Relaxed point defects in MgAl2O4 (R3m)

Each is one defect in a periodic cell, named by the atoms that it adds and removes. Nearby atoms may have rearranged, and its site needn't be the most stable one. Unless it was free, the lattice is the bulk crystal's, which may come from another functional.

N in place of one O atom (Al24Mg12NO47, charge +1), loosely relaxed in r2SCAN:
84
Lattice="-8.5467 -4.9344 0 -8.5467 4.9344 0 -2.8489 -1.6448 -9.4007" pbc="T T T"
Al -7.108 -4.097 -9.398
Al -7.178 0.831 -9.376
Al -11.432 -1.725 -9.327
O -11.464 -3.389 -8.385
O -14.256 1.637 -8.359
O -8.593 1.651 -8.361
O -9.889 -5.7 -8.212
O -14.277 -3.394 -8.205
O -8.511 -3.441 -8.191
O -15.773 -0.797 -8.207
O -7.026 -0.777 -8.201
O -4.389 -0.777 -8.22
O -12.791 -0.723 -8.207
O -11.407 1.596 -8.222
N -10.202 -1.055 -7.865
Al -14.258 -1.643 -7.651
Al -2.861 -1.594 -7.656
Al -8.463 -1.727 -7.593
Al -17.077 -0.015 -6.992
Al -5.692 0.006 -6.994
Al -11.45 0.184 -7.046
Mg -11.365 -3.375 -6.461
O -10.894 -1.475 -6.459
Mg -5.705 -3.278 -6.397
Mg -8.532 1.646 -6.403
O -14.196 -1.616 -5.85
O -2.85 -1.642 -5.866
O -12.974 -4.192 -5.837
O -9.779 -4.219 -5.839
O -8.404 -1.642 -5.818
O -17.083 -1.459 -5.821
O -5.661 -1.443 -5.822
O -15.82 0.713 -5.815
O -12.668 0.668 -5.819
O -6.935 0.738 -5.827
O -10.158 0.79 -5.829
Al -9.861 -0.769 -4.782
Al -9.963 -5.749 -4.704
Al -14.232 -3.287 -4.721
Al -8.523 -3.286 -4.707
Al -15.717 -0.813 -4.679
Al -7.073 -0.815 -4.685
Al -4.266 -0.812 -4.705
Al -11.371 1.654 -4.692
Al -12.961 -0.713 -4.608
O -9.89 -2.36 -3.836
O -12.9 -2.349 -3.789
O -11.396 -0.079 -3.819
O -8.569 -4.923 -3.715
O -7.236 -2.386 -3.692
O -14.316 -0.089 -3.66
O -8.522 -0.094 -3.73
O -2.846 -0.124 -3.736
O -5.67 0.02 -3.702
O -12.702 2.51 -3.74
O -10.078 2.531 -3.709
O -6.991 2.537 -3.722
Mg -11.384 -3.273 -2.981
Mg -5.713 -3.242 -2.906
Mg -8.531 1.659 -2.919
Mg -14.259 -1.655 -2.351
Mg -8.565 -1.618 -2.371
Mg -2.865 -1.633 -2.369
Mg -8.58 -4.923 -1.777
Mg -11.414 -0.022 -1.8
Mg -5.724 -0.003 -1.736
O -8.579 -3.169 -1.035
O -12.941 -0.902 -1.001
O -9.893 -0.874 -0.995
O -7.245 -0.88 -0.951
O -4.187 -0.884 -0.989
O -15.575 -0.827 -1.023
O -11.425 1.747 -1.021
O -10.087 4.035 -0.997
O -11.43 -3.295 -0.919
O -5.708 -3.284 -0.893
O -5.767 1.751 -0.927
O -8.525 1.64 -0.826
Al -9.975 -2.466 -0.03
Al -7.182 -2.469 -0.005
Al -14.239 -0.017 -0.001
Al -2.86 -0.043 -0.001
Al -10.052 2.462 -0.021
Al -7.136 2.614 -0.04

N in place of one O atom (Al24Mg12NO47, atomic moments summing to 0.7 μB), loosely relaxed in r2SCAN:
84
Lattice="-8.5467 -4.9344 0 -8.5467 4.9344 0 -2.8489 -1.6448 -9.4007" pbc="T T T"
Al -15.696 -4.091 -9.393
Al -12.794 -4.109 -9.397
Al -10.011 -4.107 -9.383
Al -17.091 -1.683 -9.399
Al -11.443 -1.7 -9.365
Al -5.699 -1.686 -9.397
Al -15.641 0.831 -9.397
Al -9.934 0.855 -9.371
O -14.25 1.639 -8.358
O -8.526 1.67 -8.353
O -11.42 -3.324 -8.349
O -14.25 -3.404 -8.204
O -8.529 -3.435 -8.203
O -18.432 -0.774 -8.203
O -15.765 -0.779 -8.207
O -12.77 -0.77 -8.205
N -10.008 -0.787 -8.233
O -6.992 -0.781 -8.205
O -4.362 -0.775 -8.208
O -11.426 1.549 -8.205
Al -2.854 -1.644 -7.652
Al -14.266 -1.659 -7.65
Al -8.48 -1.692 -7.648
Al -17.091 -0.016 -6.988
Al -11.464 0.012 -7.002
Al -5.692 -0.009 -6.989
Mg -11.394 -3.298 -6.393
Mg -5.709 -3.293 -6.396
Mg -8.547 1.631 -6.397
O -14.252 -1.655 -5.862
O -8.53 -1.665 -5.855
O -11.404 -1.453 -5.851
O -10.147 0.699 -5.87
O -11.399 3.279 -5.864
O -12.988 -4.217 -5.827
O -9.802 -4.22 -5.831
O -17.095 -1.464 -5.83
O -5.696 -1.458 -5.826
O -15.838 0.712 -5.826
O -12.673 0.725 -5.82
O -6.954 0.715 -5.83
Al -8.546 -3.308 -4.701
Al -15.68 -0.83 -4.702
Al -12.822 -0.828 -4.704
Al -9.979 -0.831 -4.723
Al -7.116 -0.828 -4.702
Al -4.283 -0.826 -4.702
Al -11.405 1.631 -4.711
Al -5.702 1.628 -4.704
Al -9.967 4.105 -4.708
O -12.933 -2.411 -3.735
O -9.866 -2.41 -3.74
O -7.237 -2.408 -3.719
O -14.249 -0.138 -3.728
O -8.554 -0.134 -3.738
O -2.85 -0.139 -3.733
O -17.097 -0.012 -3.713
O -11.396 -0.007 -3.729
O -5.701 -0.007 -3.707
O -12.712 2.523 -3.732
O -10.085 2.514 -3.742
O -7.014 2.521 -3.726
Mg -11.399 -3.299 -2.953
Mg -14.248 1.637 -2.947
Mg -8.551 1.636 -2.945
Mg -14.249 -1.652 -2.365
Mg -8.558 -1.645 -2.367
Mg -11.402 3.284 -2.372
Mg -17.095 -0.006 -1.76
Mg -11.398 -0.004 -1.772
Mg -5.705 0 -1.75
O -8.547 -3.174 -0.998
O -15.569 -0.882 -0.985
O -12.922 -0.883 -0.999
O -9.883 -0.894 -0.991
O -7.232 -0.871 -0.952
O -4.179 -0.886 -0.987
O -1.535 -0.885 -0.999
O -11.403 1.759 -0.999
O -5.693 1.763 -0.982
O -11.396 -3.296 -0.903
O -14.251 1.64 -0.9
O -8.56 1.638 -0.889
Al -10.014 2.486 -0.004

N in place of one O atom (Al24Mg12NO47, charge +3), loosely relaxed in r2SCAN:
84
Lattice="-8.5467 -4.9344 0 -8.5467 4.9344 0 -2.8489 -1.6448 -9.4007" pbc="T T T"
Al -17.079 -1.702 -9.395
Al -5.682 -1.681 -9.384
Al -15.63 0.813 -9.384
Al -12.844 0.822 -9.382
O -11.378 -3.275 -8.399
O -8.552 1.619 -8.392
O -10.009 -0.814 -8.286
O -14.241 1.629 -8.349
O -14.24 -3.379 -8.222
O -8.548 -3.417 -8.214
O -18.45 -0.8 -8.211
O -15.766 -0.796 -8.202
O -7.011 -0.777 -8.219
O -4.353 -0.757 -8.201
O -12.714 -0.734 -8.173
O -11.403 1.496 -8.176
Al -8.515 -1.671 -7.709
Al -14.236 -1.634 -7.662
Al -11.413 3.265 -7.656
Al -11.238 -0.104 -7.176
Al -8.612 -4.969 -7.027
Al -5.702 0.054 -7.03
Mg -11.389 -3.273 -6.463
Mg -5.938 -3.17 -6.454
Mg -8.561 1.618 -6.457
O -12.978 -4.158 -5.852
O -7.376 -4.246 -5.866
O -8.576 -1.635 -5.915
O -11.444 -1.385 -5.897
O -5.71 -1.386 -5.868
O -10.229 0.721 -5.893
O -9.866 -4.253 -5.831
O -14.193 -1.561 -5.848
O -17.147 -1.498 -5.844
O -6.952 0.779 -5.835
O -11.451 3.185 -5.839
N -13.364 1.08 -4.874
Al -15.734 -0.841 -4.821
Al -4.296 -0.772 -4.829
Al -8.587 -3.321 -4.734
Al -12.693 -0.972 -4.659
Al -9.933 -0.856 -4.74
Al -7.123 -0.792 -4.736
Al -5.696 1.635 -4.714
Al -9.974 4.105 -4.705
Al -11.19 1.598 -4.645
O -12.855 2.154 -3.963
O -14.065 0.136 -3.939
O -9.898 -2.428 -3.785
O -7.274 -2.392 -3.799
O -8.553 -0.1 -3.784
O -12.924 -2.43 -3.692
O -2.927 -0.264 -3.722
O -17.083 -0.012 -3.728
O -11.332 -0.045 -3.747
O -5.683 -0.03 -3.735
O -10.063 2.531 -3.668
O -6.944 2.639 -3.735
Mg -11.381 -3.371 -2.938
Mg -8.468 1.656 -2.941
Mg -5.9 -3.181 -2.773
Mg -8.58 -1.648 -2.407
Mg -14.206 -1.727 -2.313
Mg -11.293 3.307 -2.272
Mg -17.088 -0.016 -1.757
Mg -11.38 -0.015 -1.761
Mg -5.662 -0.017 -1.771
O -7.197 -0.923 -1.062
O -8.528 -3.179 -1.031
O -15.537 -0.888 -1.038
O -12.919 -0.892 -1.022
O -9.857 -0.889 -1.018
O -4.15 -0.921 -1.008
O -5.673 1.731 -1.008
O -11.385 1.75 -0.996
O -11.379 -3.308 -0.909
O -14.24 1.624 -0.869
O -8.529 1.636 -0.907
O -10.039 4.05 -0.946
Al -8.511 -0.072 -0.087
Al -7.062 2.476 -0.053
Al -12.828 -2.459 -0.013
Al -9.923 -2.461 -0.024
Al -7.158 -2.463 -0.006

N in place of one O atom (Al24Mg12NO47, charge +2, atomic moments summing to 0.7 μB), loosely relaxed in r2SCAN:
84
Lattice="-8.5467 -4.9344 0 -8.5467 4.9344 0 -2.8489 -1.6448 -9.4007" pbc="T T T"
Al -5.692 -1.678 -9.397
Al -12.851 0.828 -9.378
O -11.381 -3.274 -8.377
O -14.256 1.634 -8.372
O -8.553 1.62 -8.382
O -10.026 -0.809 -8.26
O -14.245 -3.379 -8.222
O -8.537 -3.413 -8.223
O -18.427 -0.783 -8.221
O -15.767 -0.785 -8.213
O -7.024 -0.777 -8.231
O -4.358 -0.759 -8.209
O -12.726 -0.727 -8.163
O -11.415 1.51 -8.152
Al -8.523 -1.668 -7.695
Al -2.85 -1.644 -7.664
Al -14.247 -1.634 -7.646
Al -11.25 -0.076 -7.134
Al -17.13 -0.027 -7.006
Al -5.71 0.051 -7.034
Mg -5.933 -3.179 -6.475
Mg -11.4 -3.234 -6.423
Mg -8.529 1.646 -6.443
O -12.982 -4.167 -5.865
O -8.585 -1.655 -5.903
O -5.724 -1.388 -5.891
O -10.154 0.704 -5.887
O -11.378 3.265 -5.862
O -9.851 -4.222 -5.837
O -7.349 -4.243 -5.833
O -14.22 -1.586 -5.85
O -17.12 -1.475 -5.827
O -11.495 -1.337 -5.849
O -6.953 0.755 -5.843
N -12.962 1.301 -5.225
Al -4.288 -0.778 -4.841
Al -9.97 -5.751 -4.719
Al -8.576 -3.324 -4.723
Al -9.959 -0.863 -4.717
Al -15.691 -0.844 -4.719
Al -7.124 -0.807 -4.733
Al -11.143 1.589 -4.678
Al -5.702 1.624 -4.71
Al -12.802 -0.9 -4.586
O -12.854 2.235 -4.084
O -9.895 -2.434 -3.77
O -7.256 -2.408 -3.784
O -8.557 -0.133 -3.765
O -8.571 -4.947 -3.712
O -12.921 -2.463 -3.706
O -2.921 -0.25 -3.728
O -14.241 -0.162 -3.712
O -5.677 -0.055 -3.749
O -11.344 -0.023 -3.714
O -10.058 2.535 -3.673
O -7.002 2.515 -3.738
Mg -11.393 -3.368 -2.943
Mg -5.849 -3.358 -2.902
Mg -8.501 1.616 -2.921
Mg -14.252 -1.689 -2.357
Mg -8.56 -1.661 -2.394
Mg -11.293 3.312 -2.294
Mg -17.088 -0.008 -1.754
Mg -5.677 -0.021 -1.791
Mg -11.391 -0.024 -1.746
O -8.536 -3.174 -1.011
O -15.567 -0.895 -1.001
O -12.929 -0.897 -1.012
O -9.858 -0.887 -1.003
O -7.209 -0.901 -1.035
O -4.151 -0.91 -1.029
O -5.689 1.736 -1.015
O -11.387 1.754 -1.012
O -10.043 4.052 -0.951
O -11.385 -3.302 -0.911
O -14.241 1.629 -0.915
O -8.542 1.637 -0.885
Al -8.523 -0.066 -0.054
Al -12.845 -2.458 -0.024
Al -9.929 -2.456 -0.011
Al -7.15 -2.457 -0.014
Al -14.239 -0.054 -0.005
Al -12.792 2.464 -0.014
Al -7.065 2.474 -0.041

N in place of one O atom (Al56Mg28NO111, charge -1), relaxed in r2SCAN:
196
Lattice="-2.8489 -8.2241 9.4007 -8.5467 -1.6448 -9.4007 5.6978 -6.5792 -9.4007" pbc="T T T"
Al -2.85 -8.227 -17.063
O -2.85 -8.225 -15.276
Al -2.852 -9.884 -14.116
Al -4.283 -7.405 -14.119
Al -1.417 -7.4 -14.116
O -1.54 -8.984 -13.15
O -2.846 -11.518 -13.117
O -4.164 -8.985 -13.143
O -2.852 -6.711 -13.147
O -5.699 -6.583 -13.124
O 0 -6.583 -13.119
Mg -2.852 -8.227 -11.778
Mg -2.829 -11.511 -11.155
Mg -5.71 -6.577 -11.17
Mg 0.006 -6.604 -11.156
O -4.369 -12.393 -10.389
O -0.037 -9.85 -10.351
O -2.869 -9.742 -10.401
O -4.185 -7.455 -10.401
O -1.547 -7.453 -10.404
O 1.533 -7.481 -10.385
O -5.695 -4.815 -10.396
O -5.707 -9.869 -10.303
O -2.853 -4.932 -10.305
Al -4.299 -13.96 -9.395
Al -5.695 -11.55 -9.398
Al 1.467 -9.095 -9.372
Al -4.247 -9.024 -9.404
Al -1.454 -9.032 -9.397
Al -2.857 -6.619 -9.405
Al 2.849 -6.63 -9.406
Al -7.087 -4.094 -9.399
Al -4.305 -4.093 -9.4
O -5.696 -13.159 -8.355
O -2.872 -8.213 -8.365
O 2.887 -8.199 -8.366
O -5.694 -3.29 -8.359
O -4.181 -15.574 -8.21
O -2.855 -13.269 -8.207
O -7.034 -10.642 -8.208
O -4.381 -10.641 -8.209
O -1.39 -10.622 -8.212
N 1.321 -10.634 -8.227
O -5.705 -8.333 -8.211
O -0.045 -8.292 -8.213
O -7.202 -5.704 -8.21
O -4.184 -5.7 -8.213
O -1.524 -5.693 -8.211
O 1.516 -5.7 -8.207
O 4.188 -5.696 -8.211
O -8.532 -3.395 -8.213
O -2.851 -3.395 -8.212
Al -2.857 -11.511 -7.659
Al -5.694 -6.582 -7.66
Al -0.008 -6.577 -7.659
Al -2.843 -14.801 -6.997
Al -5.699 -9.871 -6.996
Al 0.048 -9.899 -7.018
Al -8.55 -4.942 -6.998
Al -2.849 -4.937 -6.997
Al 2.848 -4.944 -6.996
Mg -5.697 -13.164 -6.396
Mg 0.011 -13.145 -6.416
Mg -8.549 -8.223 -6.399
Mg -2.831 -8.237 -6.406
Mg 2.84 -8.245 -6.416
Mg -5.698 -3.291 -6.398
Mg 0 -3.291 -6.397
O -2.861 -11.522 -5.866
O -5.694 -6.584 -5.874
O -0.001 -6.569 -5.867
O -7.291 -14.082 -5.839
O -4.104 -14.081 -5.837
O -1.586 -14.075 -5.84
O -5.7 -11.324 -5.838
O -0.008 -11.33 -5.795
O -1.243 -9.154 -5.834
O -6.955 -9.146 -5.838
O -4.438 -9.148 -5.842
O 1.259 -9.135 -5.795
O 4.441 -9.148 -5.836
O -8.537 -6.389 -5.832
O -2.846 -6.391 -5.842
O 2.847 -6.396 -5.84
O -7.291 -4.212 -5.841
O -4.104 -4.212 -5.841
O -1.593 -4.209 -5.839
O 1.594 -4.211 -5.838
O -5.696 -1.451 -5.841
Al -2.846 -13.168 -4.712
Al -7.114 -10.691 -4.714
Al -4.276 -10.693 -4.715
Al -1.411 -10.687 -4.71
Al 1.419 -10.691 -4.705
Al -5.694 -8.235 -4.717
Al 0.001 -8.242 -4.71
Al -7.127 -5.754 -4.713
Al -4.262 -5.758 -4.714
Al -1.431 -5.755 -4.713
Al 1.428 -5.76 -4.714
Al -2.848 -3.299 -4.713
Al 2.848 -3.303 -4.713
O 0.001 -14.932 -3.741
O -7.233 -12.277 -3.739
O -4.166 -12.277 -3.737
O -1.543 -12.276 -3.729
O 1.546 -12.278 -3.723
O -8.543 -10.003 -3.737
O -2.85 -10.002 -3.736
O 2.855 -10.005 -3.725
O -5.697 -9.875 -3.724
O -0.002 -9.871 -3.698
O -10.072 -7.346 -3.724
O -7.005 -7.342 -3.741
O -4.383 -7.344 -3.747
O -1.313 -7.338 -3.737
O 1.309 -7.332 -3.727
O -5.695 -5.066 -3.749
O -0.001 -5.061 -3.737
O -2.847 -4.937 -3.721
O -4.162 -2.403 -3.749
O -1.534 -2.4 -3.75
O 1.536 -2.407 -3.737
Mg -5.697 -13.168 -2.956
Mg 0 -13.159 -2.958
Mg -8.535 -8.229 -2.952
Mg -2.849 -8.226 -2.955
Mg 2.847 -8.227 -2.959
Mg -5.701 -3.29 -2.962
Mg -0.008 -3.288 -2.954
Mg -8.546 -11.517 -2.375
Mg -2.849 -11.522 -2.373
Mg 2.858 -11.516 -2.368
Mg -5.696 -6.58 -2.373
Mg -0.005 -6.58 -2.371
Mg -2.85 -1.645 -2.374
Mg -5.693 -9.881 -1.77
Mg 0 -9.873 -1.754
Mg -2.853 -4.934 -1.755
O -2.848 -13.053 -0.992
O 2.856 -13.039 -0.987
O -7.224 -10.753 -0.997
O -4.168 -10.762 -0.994
O -1.525 -10.763 -0.99
O 1.53 -10.754 -0.987
O -9.862 -10.748 -0.995
O -5.699 -8.126 -1.003
O -0.005 -8.109 -0.988
O -4.369 -5.86 -1.033
O -7.001 -5.815 -0.985
O -1.322 -5.82 -0.992
O 1.316 -5.815 -0.991
O -2.81 -3.158 -1.033
O -1.513 -0.872 -1.004
O 0.003 -13.163 -0.902
O -8.543 -8.224 -0.901
O -2.842 -8.243 -0.905
O 0.015 -3.288 -0.905
Al -4.24 -12.326 0.001
Al -1.456 -12.33 0.003
Al 1.459 -12.323 0.004
Al -8.542 -9.905 0.002
Al -2.846 -9.915 0.003
Al -7.078 -7.378 -0.004
Al -4.304 -7.391 -0.006
Al -1.399 -7.383 0.009
Al 1.387 -7.383 0.001
Al -5.636 -4.951 0.028
Al -0.007 -4.969 0.009
Al -1.453 -2.448 -0.006
O -2.848 -11.523 1.043
O -5.701 -6.628 1.035
O 0.004 -6.584 1.045
O 0.003 -11.624 1.192
O -7.219 -9.004 1.189
O -4.174 -9.011 1.188
O -1.511 -9.01 1.193
O -2.83 -6.713 1.191
O -1.302 -4.064 1.191
Al -5.697 -9.868 1.739
Al 0.002 -9.876 1.745
Al -2.881 -4.918 1.739
Al -2.845 -8.222 2.403
O -5.697 -9.868 3.526
O 0.003 -9.875 3.533
O -2.846 -9.677 3.562
O -4.102 -7.499 3.564
O -1.584 -7.508 3.568
O -2.821 -4.953 3.556
Al -7.127 -9.041 4.684
Al -4.265 -9.039 4.685
Al -1.432 -9.045 4.689
Al -2.841 -6.582 4.687
Al -1.418 -4.118 4.689
O -2.845 -8.226 5.68
Mg -2.84 -8.218 7.632
